Relaxed surfaces of BaSnAs2O8 (C2/m)

Miller indices refer to the conventional cell with roughly a = 8.4 Å, b = 5.5 Å, c = 8.0 Å, beta = 94.0°. A slab's termination, or an adsorbate's site, needn't be the most stable one. Unless it was free, the lattice is the bulk crystal's, which may come from another functional.

A (11-2) slab (8 As, 4 Ba, 32 O and 4 Sn atoms), relaxed in r2SCAN:
48
Lattice="4.9878 0 0 -1.6426 11.8906 0 0 0 28.0259" pbc="T T F"
O 1.604 6.203 8.195
O 0.442 10.761 8.484
O 3.107 1.44 8.632
O 3.669 4.351 8.732
As 2.153 5.01 9.184
As 2.187 0.222 9.432
Sn 4.493 2.638 9.42
O 1.255 3.584 9.427
Ba 1.379 8.567 9.482
O 0.619 0.929 9.702
O 2.442 5.8 10.68
O 3.684 8.857 10.885
O 1.061 11.689 10.98
O 3.901 2.536 11.337
O 0.111 4.846 11.964
O 0.811 7.689 12.053
As -0.794 8.213 12.335
Ba 0.136 0.132 12.357
As 4.195 3.603 12.644
Sn 1.722 5.896 12.566
O 3.387 6.933 13.058
O 2.691 4.179 13.181
O -0.759 9.467 13.492
O -0.12 2.686 13.839
O 2.064 0.723 14.187
O 1.061 5.833 14.534
O 2.599 11.121 14.845
O 1.903 8.367 14.967
As 1.095 11.697 15.382
Sn 3.568 9.404 15.46
Ba 1.808 3.277 15.669
As 1.096 7.087 15.691
O -0.509 7.611 15.973
O 0.191 10.454 16.062
O 3.031 0.874 16.689
O 4.229 3.611 17.046
O 1.606 6.443 17.141
O 2.848 9.5 17.346
O 1.326 2.48 18.324
Ba 3.91 6.733 18.544
Sn 2.439 0.772 18.606
As -0.242 3.188 18.594
O -0.953 11.716 18.599
As 3.137 10.29 18.842
O 1.621 10.949 19.294
O 3.825 1.969 19.393
O -0.14 4.539 19.542
O 3.685 9.098 19.831

A (001) slab (8 As, 4 Ba, 32 O and 4 Sn atoms), relaxed in r2SCAN:
48
Lattice="5.51 0 0 0 8.3159 0 0 0 31.7354" pbc="T T F"
Ba 0 8.232 8.309
O 2.755 7.29 8.605
O 0 2.323 8.783
As 0 3.222 10.186
O 1.354 4.24 10.238
O 4.156 4.24 10.238
As 2.755 7.57 10.258
O 1.358 0.198 10.495
O 4.152 0.198 10.495
O 2.755 6.406 11.442
O 0 2.365 11.652
Sn 2.755 4.396 11.703
Sn 0 0.41 12.057
O 2.755 2.426 12.166
O 0 6.723 12.171
O 1.402 4.668 13.274
O 4.108 4.668 13.274
As 0 5.62 13.439
O 1.385 0.547 13.557
O 4.125 0.547 13.557
As 2.755 1.577 13.616
O 0 6.209 15
O 2.755 2.316 15.089
Ba 2.755 4.929 15.723
Ba 0 0.533 16.013
O 0 3.146 16.646
O 2.755 7.569 16.736
As 0 3.885 18.12
O 1.37 4.915 18.178
O 4.14 4.915 18.178
As 2.755 8.158 18.296
O 1.353 0.794 18.461
O 4.157 0.794 18.461
O 0 3.036 19.57
O 2.755 7.055 19.565
Sn 2.755 5.052 19.678
Sn 0 1.066 20.032
O 2.755 3.097 20.083
O 0 7.372 20.294
O 1.397 5.264 21.241
O 4.113 5.264 21.241
O 1.401 1.223 21.498
O 4.109 1.223 21.498
As 2.755 2.24 21.549
As 0 6.208 21.477
O 2.755 3.139 22.952
O 0 6.488 23.13
Ba 2.755 5.546 23.427

A (201) slab (12 As, 6 Ba, 48 O and 6 Sn atoms), relaxed in r2SCAN with the first 30 atoms held:
72
Lattice="9.7062 0 0 -3.1278 10.5667 0 0 0 26.6228" pbc="T T F"
Ba 2.743 0.812 11.532
O 6.933 2.052 11.46
Ba 1.179 6.095 11.532
O 5.369 7.336 11.46
O 6.695 4.855 11.604
O 5.131 10.138 11.604
O 5.212 0.112 12.682
O 4.433 2.743 12.682
O 3.648 5.395 12.682
O 2.869 8.026 12.682
As 7.333 5.044 13.147
As 5.769 10.327 13.147
Sn 6.175 1.828 13.311
O 1.877 3.429 13.254
Sn 4.611 7.111 13.311
O 0.313 8.712 13.254
O 0.766 0.227 13.368
O -0.798 5.51 13.368
As 3.453 3.895 13.476
As 1.889 9.178 13.476
O 7.916 0.912 13.941
O 7.137 3.543 13.941
O 6.352 6.196 13.941
O 5.573 8.827 13.941
O 4.09 4.084 15.019
O 2.526 9.367 15.019
Ba -0.1 2.844 15.091
Ba -1.664 8.127 15.091
O 5.416 1.603 15.163
O 3.852 6.887 15.163
O -0.449 8.526 7.883
O 0.118 1.625 8.501
Ba 2.207 9.347 8.594
O 5.738 6.182 9.01
O 7.238 0.763 9.111
O 6.377 3.409 9.103
O 5.118 8.868 9.083
As -0.895 8.416 9.463
As 0.419 2.807 9.722
O -0.603 4.225 9.717
Sn 7.274 5.109 9.742
O 3.186 7.121 9.685
Sn 9.054 0.095 9.811
O 4.748 1.227 9.765
As 6.249 1.914 9.918
As 4.822 7.359 9.864
O 1.918 3.427 9.978
O -1.35 6.826 10.007
O -1.997 9.644 10.007
O 0.469 8.724 10.412
O 0.041 1.709 10.997
O 1.038 7.23 15.626
O 0.61 0.215 16.21
O 2.429 2.113 16.616
O -0.839 5.512 16.644
O -0.052 9.861 16.616
As 4.536 7.025 16.705
As 5.963 1.58 16.758
Sn 1.731 8.844 16.812
O 7.599 1.818 16.938
Sn 3.511 3.83 16.881
O 1.682 4.713 16.906
As 0.66 6.132 16.901
O 6.038 7.712 16.857
As 1.974 0.523 17.16
O 5.667 0.071 17.539
O 4.408 5.53 17.52
O 3.547 8.176 17.512
O 5.047 2.757 17.613
Ba 5.451 10.158 18.029
O 0.961 7.314 18.122
O 1.528 0.412 18.739
